Relaxed structures: amorphous Bi58Ga19Al18Ti5 oxide

A learned potential made each cell by melting and quenching, and DFT then relaxed it at 0 K.

A cell of the glass, with its volume free (Al7Bi23Ga8O61Ti2), relaxed in r2SCAN+rVV10:
101
Lattice="12.0077 0 0 0 12.0077 0 0 0 12.0077" pbc="T T T"
O 11.592 4.315 0.089
Bi 2.27 10.174 0.174
Al 3.175 4.176 0.474
O 3.647 7.777 0.636
Bi 10.378 2.73 0.725
Bi 10.931 11.145 0.655
O 6.578 1.375 1.092
Bi 6.756 3.72 1.127
O 1.952 3.114 1.217
Bi 5.565 9.321 1.21
Ga 1.572 1.314 1.267
O 7.005 5.961 1.352
O 0.588 10.132 1.527
O 11.791 1.004 1.552
O 7.79 8.534 1.675
O 8.795 3.76 1.822
O 3.667 10.666 1.775
O 3.671 5.159 1.863
Al 3.749 6.896 2.207
O 9.809 10.92 2.341
Bi 0.877 4.794 2.528
O 6.683 10.844 2.587
Al 6.645 0.601 2.661
O 11.153 3.546 2.807
O 5.228 7.706 2.803
Ga 8.33 9.999 2.75
O 2.188 0.719 2.982
O 6.16 3.876 3.158
Bi 7.345 7.032 3.151
O 2.397 7.265 3.241
Al 3.653 11.731 3.212
O 5.001 0.847 3.324
Al 9.612 4.302 3.279
O 9.647 6.062 3.291
O 8.074 1.135 3.449
Bi 4.185 3.071 3.363
Bi 1.212 9.668 3.81
O 11.249 8.679 3.9
O 1.853 3.627 4.061
Bi 0.52 1.232 4.35
O 8.441 9.041 4.322
Ga 10.848 6.904 4.375
O 0.377 5.917 4.491
O 3.513 10.799 4.672
O 9.02 3.755 4.819
O 0.078 11.191 4.818
Al 1.903 6.818 4.853
Bi 8.733 1.451 5.326
O 4.283 3.394 5.482
Bi 10.115 9.571 5.531
O 1.466 8.344 5.656
O 1.837 1.539 5.943
O 6.964 2.476 5.886
Bi 7.342 4.619 5.903
O 2.974 5.934 5.862
Bi 5.286 10.63 5.851
O 10.177 7.419 6.03
O 7.8 11.527 6.002
Bi 2.284 3.956 6.204
O 4.859 0.599 6.604
Ga 5.297 2.457 6.809
O 8.861 5.27 7.293
Bi 2.918 0.504 7.599
Ga 10.487 6.359 7.623
O 4.154 10.201 7.609
O 0.364 6.332 7.65
O 6.128 3.875 7.846
Bi 1.519 8.082 7.774
Ga 8.012 11.468 7.791
O 3.704 2.498 7.979
O 0.044 9.539 8.078
O 8.246 1.191 8.4
O 9.312 10.466 8.605
O 6.662 10.521 8.707
O 9.989 7.725 8.814
Al 10.602 9.386 9.014
O 10.567 5.079 9.187
Ti 4.779 10.498 9.394
Bi 8.516 4.746 9.451
O 4.002 0.068 9.628
Bi 4.899 3.755 9.707
Ti 7.979 1.466 10.145
O 3.707 9.253 10.183
O 6.16 1.967 10.273
Bi 0.52 4.904 10.259
Bi 7.847 10.004 10.5
Ga 10.445 7.35 10.646
O 8.973 2.879 10.694
O 6.096 5.399 10.681
Bi 4.161 7.136 10.682
O 10.516 9.249 10.817
O 0.179 6.859 10.852
O 8.885 6.407 11.041
O 8.487 11.994 11.033
O 2.747 5.18 11.121
O 6.151 8.058 11.208
O 5.85 10.819 11.16
Bi 4.897 0.85 11.738
Ga 7.175 6.616 11.675
O 2.178 0.288 11.907
O 4.434 3.092 11.963

A cell of the glass, with its volume free (Al7Bi22Ga7O58Ti2), relaxed in r2SCAN+rVV10:
96
Lattice="11.5582 0 0 0 11.5582 0 0 0 11.5582" pbc="T T T"
O 1.382 7.063 0.224
O 6.244 9.675 0.428
Bi 0.059 5.334 0.514
Bi 7.953 3.85 0.623
O 0.086 9.524 0.631
O 10.122 6.912 0.746
O 0.044 0.789 0.868
Ga 4.497 10.166 0.885
O 2.85 11.076 0.875
O 1.964 4.01 1.205
Ga 2.806 7.817 1.295
O 5.21 0.401 1.378
Ga 1.126 10.878 1.389
Al 6.908 0.811 1.539
O 9.853 3.831 1.491
O 3.767 6.256 1.495
Bi 6.055 7.19 1.775
Bi 3.564 1.602 1.939
O 7.011 5.202 1.883
O 7.231 2.478 2.124
O 4.515 3.654 2.187
Al 3.176 4.793 2.271
O 4.233 8.963 2.37
Bi 10.965 8.2 2.454
O 7.99 8.013 2.578
O 11.543 5.508 2.694
O 1.684 8.393 2.703
O 9.906 10.16 2.868
O 7.268 11.38 2.984
Al 10.297 4.292 3.138
O 1.088 11.4 3.15
Ga 8.147 9.768 3.22
Bi 10.689 0.653 3.381
Bi 6.129 3.681 3.679
O 5.624 6.553 3.781
O 5.082 1.719 3.935
O 2.757 5.036 3.936
O 10.775 2.974 4.236
O 9.031 4.901 4.172
Bi 3.143 9.589 4.191
Ga 5.972 0.218 4.394
Bi 1.28 6.316 4.622
Bi 8.123 6.944 4.733
O 10.17 7.652 4.888
O 7.708 9.183 4.891
O 5.118 10.244 4.97
O 3.178 7.655 5.188
O 11.414 0.348 5.381
Ti 4.732 6.617 5.356
Bi 1.664 1.706 5.673
O 6.979 0.357 5.932
O 7.446 3.279 6.007
Bi 9.587 3.66 6.01
O 4.867 4.943 6.038
O 0.742 5.223 6.34
O 5.832 7.579 6.39
Bi 6.816 9.854 6.634
O 2.326 0.006 6.689
O 9.153 1.604 6.717
Al 7.289 1.771 6.98
Bi 10.318 8.263 7.016
O 9.224 10.061 6.955
O 0.311 2.325 7.217
O 8.508 7.208 7.198
O 2.847 3.156 7.338
Ga 4.626 3.695 7.343
Bi 10.586 0.251 7.367
O 5.466 2.045 7.54
Bi 1.136 4.117 8.121
Bi 6.716 6.637 8.375
O 3.035 9.507 8.644
Bi 2.924 0.007 8.728
O 7.567 1.42 8.779
O 5.395 4.325 8.953
O 3.907 6.795 9.081
O 5.852 8.589 9.222
Al 4.087 8.461 9.543
O 10.508 8.132 9.584
O 5.201 11.337 9.642
O 10.05 1.072 9.846
Bi 5.686 1.895 9.761
O 8.187 10.372 9.784
O 0.961 11.181 9.82
Al 8.432 0.523 10.036
O 2.608 4.547 10.081
Ga 6.442 10.069 10.21
O 0.921 2.573 10.33
O 7.791 6.57 10.296
Bi 0.889 8.734 10.34
Bi 4.414 5.417 10.53
Ti 0.087 1.005 10.655
Bi 8.929 8.185 11.038
Al 2.281 3.245 11.194
O 3.668 8.678 11.299
O 3.624 2.186 11.406
O 7.621 0.999 11.513

A cell of the glass, with its volume free (Al7Bi23Ga8O61Ti2), relaxed in r2SCAN+rVV10:
101
Lattice="11.703 0 0 0 11.703 0 0 0 11.703" pbc="T T T"
Bi 5.82 8.806 0.082
O 7.901 1.838 0.226
O 0.978 7.899 0.183
Bi 2.521 11.079 0.299
Al 7.396 0.192 0.355
O 10.964 5.339 0.473
O 8.643 10.676 0.546
O 4.175 0.739 0.628
Ti 11.018 7.095 0.638
O 3.899 3.371 0.689
Bi 1.691 3.998 0.741
O 6.78 4.118 0.709
Bi 9.887 2.942 0.835
O 6.419 6.855 0.86
O 3.94 9.018 0.905
O 10.758 1.012 1.484
Bi 10.523 10.627 1.623
Bi 5.164 5.063 1.742
Ga 7.046 2.433 1.833
Bi 2.682 7.423 1.75
O 6.697 0.404 1.985
Ti 3.963 1.781 2.108
O 1.293 11.471 2.139
O 11.614 3.153 2.211
O 2.222 2.365 2.304
O 10.615 7.699 2.35
O 6.766 9.217 2.419
Al 0.605 1.479 2.459
O 1.527 5.373 2.499
O 5.414 2.87 2.644
Bi 7.806 7.365 2.724
O 8.459 2.94 2.863
O 1.596 8.803 3.054
Al 7.143 10.814 3.092
O 6.632 5.584 3.289
O 3.785 0.543 3.506
O 8.879 10.967 3.459
Bi 11.288 4.801 3.627
Ga 11.696 8.261 3.781
O 0.463 0.998 4.197
O 4.276 7.212 4.234
Bi 1.785 10.87 4.21
O 11.277 9.945 4.463
O 6.293 11.075 4.636
Ga 5.836 6.32 4.802
Bi 8.279 2.091 4.886
O 11.537 6.827 4.915
O 7.251 7.537 4.9
Al 9.782 10.727 4.947
Ga 4.839 0.525 5.033
O 10.149 3.135 4.98
Bi 3.022 4.385 4.992
O 0.88 3.992 5.119
O 5.691 2.088 5.429
Ga 3.425 7.725 5.772
O 5.157 5.05 5.888
O 1.817 8.628 6.009
O 9.833 0.43 6.084
Bi 11.616 2.109 6.059
Bi 6.622 9.359 6.1
O 8.762 9.884 6.097
O 3.655 11.46 6.206
O 2.551 6.062 6.259
O 3.237 3.164 6.72
O 7.826 3.293 6.714
Bi 0.748 7.001 6.808
Bi 5.604 3.322 7.116
O 4.668 8.152 7.051
Al 8.859 11.167 7.479
Ga 3.527 0.196 7.981
O 10.29 2.685 8.018
O 7.257 10.266 8.054
O 7.99 0.917 8.247
Al 8.54 2.589 8.19
Al 2.347 3.01 8.241
O 1.014 4.129 8.282
O 2.023 1.259 8.356
O 5.05 1.265 8.486
O 10.084 10.574 8.618
Ga 4.079 8.762 8.7
O 4.43 10.538 8.912
Ga 6.276 11.591 8.916
O 2.413 7.919 8.955
Bi 10.866 4.281 9.289
O 3.307 3.453 9.631
O 8.3 3.7 9.554
Bi 3.663 5.898 9.671
O 1.697 10.599 9.733
Bi 0.262 0.659 9.8
Bi 0.629 8.828 9.848
O 5.006 7.718 9.987
O 5.564 4.753 10.058
Bi 9.05 9.674 10.284
Bi 4.937 2.608 10.652
O 11.242 2.814 10.723
Bi 7.458 5.29 10.726
O 6.551 11.301 10.692
O 9.871 7.738 11.117
O 11.021 10.382 11.126
O 1.514 1.155 11.412
O 3.061 5.866 11.668

A cell of the glass, with its volume free (Al7Bi24Ga7O61Ti2), relaxed in r2SCAN+rVV10:
101
Lattice="11.4979 0 0 0 11.4979 0 0 0 11.4979" pbc="T T T"
O 2.519 3.602 0.077
Al 0.903 6.638 0.097
Bi 5.899 8.529 0.184
Bi 7.902 0.019 0.434
O 11.211 7.826 0.441
O 9.566 10.236 0.491
O 8.095 7.67 0.603
O 9.656 4.975 0.652
O 9.009 2.349 0.873
Bi 7.605 4.051 0.935
Bi 2.28 9.745 1.325
O 6.379 10.214 1.351
Bi 1.411 1.518 1.454
O 4.301 5.372 1.525
O 1.256 5.778 1.633
Ga 2.682 4.559 1.708
O 11.201 3.07 1.755
O 4.019 8.491 1.771
O 3.071 0.103 2.134
Al 9.907 1.863 2.419
Al 4.254 6.867 2.419
Ga 8.028 7.21 2.417
O 8.682 0.368 2.52
O 6.534 3.017 2.551
O 6.029 7.172 2.593
O 11.225 0.649 2.672
Bi 10.781 5.276 2.659
O 7.973 5.304 2.753
Bi 10.313 10.134 2.8
O 2.618 3.133 2.893
O 9.849 7.247 3.16
O 1.142 9.63 3.204
O 7.924 8.75 3.538
Bi 5.814 9.255 3.611
O 3.286 6.538 3.836
Bi 3.871 1.595 3.888
O 9.144 2.634 3.868
Bi 6.163 4.83 3.894
Bi 7.345 1.364 4.09
O 2.084 1.147 4.81
Ga 9.366 7.92 4.862
O 3.747 10.279 4.933
O 9.87 9.779 5.049
O 11.021 4.745 5.123
Bi 1.643 10.462 5.112
O 6.704 3.175 5.343
O 7.558 5.877 5.379
O 5.476 7.838 5.376
O 3.77 3.406 5.473
O 6.5 10.422 5.471
O 8.595 0.465 5.71
Bi 1.538 3.265 5.673
Bi 9.185 3.853 5.797
Bi 3.244 6.932 5.883
Al 8.236 10.16 5.912
O 10.581 7.197 6.059
O 4.889 1.015 6.223
O 8.104 8.35 6.246
Al 4.906 10.77 6.175
O 1.741 5.403 6.437
Ti 6.686 7.068 6.44
O 1.685 8.51 6.369
Al 0.018 5.815 6.638
O 10.236 2.2 6.752
Bi 5.255 2.971 6.943
O 5.294 5.751 7.18
Ti 9.116 0.794 7.49
Bi 11.292 8.779 7.523
O 10.65 4.617 7.741
O 4.459 10.114 7.74
O 8.447 10.449 7.715
O 1.337 2.736 7.814
O 7.773 1.839 8.08
O 0.211 6.848 8.296
O 6.838 7.585 8.355
Ga 10.967 2.693 8.466
O 10.548 0.714 8.737
Ga 7.95 9.004 8.79
O 7.375 4.634 8.854
O 1.308 9.608 9.114
Bi 2.962 8.346 9.164
Bi 5.686 5.764 9.253
Al 7.802 3.012 9.379
Bi 9.97 5.869 9.406
Bi 5.214 11.193 9.369
Bi 1.268 0.354 9.493
O 4.378 3.914 9.519
O 9.529 8.344 9.508
Bi 1.938 4.241 9.56
O 9.513 3.333 9.766
O 3.594 1.107 10.022
O 0.414 2.668 10.23
O 7.01 9.833 10.191
O 4.127 9.677 10.483
O 6.737 2.408 10.618
O 0.201 5.291 10.608
O 2.384 7.141 10.813
Bi 4.56 2.617 11.207
Ga 10.529 3.411 11.444
Ga 9.634 8.505 11.379
O 0.979 11.373 11.482

A cell of the glass, with its volume free (Al7Bi23Ga8O61Ti2), relaxed in r2SCAN+rVV10:
101
Lattice="11.6152 0 0 0 11.6152 0 0 0 11.6152" pbc="T T T"
O 0.835 3.55 0.028
Ga 8.207 2.069 0.122
Bi 8.801 5.743 0.327
Ga 0.632 5.29 0.533
O 5.287 3.947 0.609
O 4.253 6.923 0.806
O 8.013 3.693 0.981
O 2.363 0.653 1.126
O 8.672 7.873 1.29
O 2.473 9.699 1.366
O 6.412 10.173 1.432
O 10.736 5.733 1.561
O 8.488 1.056 1.657
Bi 6.238 7.741 1.796
Bi 8.484 10.526 1.801
O 11.143 8.977 1.913
Bi 0.729 10.93 1.903
Bi 3.129 3.301 1.986
Ga 6.405 4.029 2.086
O 1.801 5.217 2.075
Bi 2.618 7.602 2.056
Bi 4.143 11.354 2.239
O 7.112 5.705 2.534
O 4.561 1.743 2.816
O 4.657 4.344 3.149
Bi 9.978 7.628 3.088
O 4.508 7.909 3.15
Bi 9.131 2.374 3.386
O 6.973 2.944 3.512
Bi 0.273 4.743 3.587
O 11.283 1.445 3.749
O 1.993 3.162 3.939
O 2.29 0.239 3.972
O 0.476 6.834 4.024
O 7.21 7.656 4.265
O 9.246 9.502 4.32
Ga 7.405 5.791 4.43
O 8.73 0.596 4.524
Al 1.258 1.64 4.455
Bi 5.181 2.835 4.646
O 2.452 8.806 4.561
O 9.191 5.364 4.672
Ga 4.305 8.599 4.808
Bi 10.602 11.108 4.999
O 4.719 10.368 5.095
Al 1.265 7.778 5.284
O 6.329 4.838 5.648
O 9.051 2.844 5.736
Bi 7.595 9.187 5.683
Bi 2.773 11.005 5.865
Al 9.784 4.406 6.02
O 11.551 4.494 5.985
O 1.086 1.191 6.181
O 0.115 8.815 6.156
Al 8.452 1.23 6.318
O 6.658 1.461 6.317
O 2.057 6.603 6.303
O 5.049 7.714 6.258
O 3.823 1.126 6.603
O 9.516 11.408 6.793
O 8.935 8.141 6.903
Bi 4.528 5.847 7.032
Ga 0.801 5.616 7.145
Al 5.364 1.055 7.474
Ti 10.588 8.443 7.531
Bi 7.22 3.657 7.6
O 9.223 4.839 7.615
Bi 2.01 2.331 7.827
O 8.551 1.764 8.1
O 11.167 6.716 8.083
O 5.31 2.592 8.408
O 6.25 5.728 8.357
Bi 4.544 9.193 8.354
O 5.533 11.271 8.504
O 1.571 4.831 8.61
O 3.555 7.046 8.758
O 0.04 2.133 8.877
Al 9.868 5.797 8.901
O 6.453 8.56 8.872
O 10.757 9.522 8.93
Bi 10.018 0.596 9.068
O 2.866 1.208 9.441
Al 6.977 6.978 9.391
O 8.72 6.864 9.638
Ti 2.484 5.945 9.74
O 3.731 4.776 10.29
O 10.411 4.867 10.28
Ga 11.204 3.171 10.388
O 4.364 9.541 10.434
Bi 4.731 2.308 10.51
Bi 6.287 10.745 10.638
O 6.792 1.47 10.738
O 9.78 2.025 10.78
Bi 2.615 11.055 10.824
O 6.531 6.45 11.053
O 1.455 6.598 11.122
Bi 10.563 9.016 11.142
O 8.956 10.405 11.308
Ga 4.956 5.579 11.407
O 0.197 10.749 11.443
O 4.596 0.231 11.603

A cell of the glass, with its volume free (Al8Bi23Ga7O61Ti2), relaxed in r2SCAN+rVV10:
101
Lattice="11.4689 0 0 0 11.4689 0 0 0 11.4689" pbc="T T T"
Bi 9.959 0.151 0.044
Ga 4.648 9.776 0.13
Bi 3.369 3.216 0.638
O 3.665 11.262 0.575
O 4.3 5.145 0.709
O 11.338 5.093 0.756
O 3.75 8.335 0.794
O 1.504 1.657 1.108
Al 5.885 5.719 1.112
O 6.228 10.044 1.121
Al 7.131 0.127 1.195
O 8.16 8.101 1.34
O 6.104 1.493 1.517
Bi 11.199 8.332 1.485
Bi 9.504 4.061 1.635
O 0.579 10.285 1.6
O 1.564 7.011 1.742
O 8.56 11.143 2.115
Ga 0.988 5.243 2.228
O 5.848 7.076 2.227
O 2.284 3.917 2.345
O 6.695 4.564 2.26
Al 6.724 8.663 2.313
Ga 6.675 2.719 2.738
O 11.12 3.294 2.813
Ti 1.154 2.118 2.902
O 8.492 2.557 2.927
Bi 3.566 7.929 2.98
Bi 4.486 11.34 3.189
O 9.378 5.412 3.251
O 2.73 9.925 3.258
O 0.156 0.683 3.387
O 5.24 9.212 3.383
O 2.804 1.368 3.603
Ga 0.999 10.509 3.643
O 0.022 8.892 3.724
O 7.727 8.83 3.833
Ga 8.274 10.605 3.847
O 0.469 5.794 3.91
Bi 7.313 6.025 3.964
O 5.483 2.666 4.135
O 6.741 0.151 4.254
Bi 9.792 1.945 4.651
Bi 3.909 4.164 4.723
Ga 0.693 7.513 4.702
Al 10.384 5.343 4.8
O 1.414 2.697 5.043
O 5.633 5.345 5.338
O 9.332 11.073 5.281
O 4.225 0.117 5.42
Ti 2.647 1.176 5.507
O 2.314 7.67 5.492
O 1.47 11.104 5.54
O 10.603 3.85 5.726
O 8.704 5.503 5.701
O 8.021 2.703 5.761
Bi 6.286 8.905 5.83
Bi 6.115 1.423 5.883
O 10.9 6.761 5.878
O 3.959 2.632 6.228
Al 0.505 2.945 6.58
O 8.302 8.45 6.616
Al 8.425 4.085 6.764
O 3.552 5.187 6.833
O 10.74 1.654 7.034
Al 5.366 5.71 7.186
O 6.763 10.565 7.225
O 1.848 1.577 7.296
Bi 1.798 6.475 7.349
O 5.541 7.46 7.268
Bi 8.969 10.45 7.286
Bi 9.507 6.94 7.509
O 6.988 4.845 7.571
Bi 0.752 11.251 7.632
O 1.104 4.094 7.827
O 10.871 8.564 8.05
Bi 3.94 9.352 8.134
O 8.209 1.032 8.245
Bi 3.354 3.384 8.313
O 9.234 3.676 8.308
Al 9.682 1.984 8.43
O 2.931 7.663 8.836
O 4.882 5.038 8.896
O 2.41 10.668 8.909
O 5.536 2.333 9.111
Bi 6.466 0.413 9.304
O 0.634 6.365 9.538
Bi 6.701 4.198 9.597
O 10.61 1.317 9.764
Ga 11.041 8.174 9.858
O 5.13 9.572 9.858
Bi 0.097 4.396 10.03
O 9.602 6.997 10.227
O 2.174 4.026 10.521
O 9.938 9.673 10.688
Bi 7.835 7.996 10.787
Bi 2.52 6.911 11.014
O 0.989 8.551 11.024
O 7.847 0.443 11.069
O 6.841 6.04 11.129
Bi 1.68 11.228 11.434
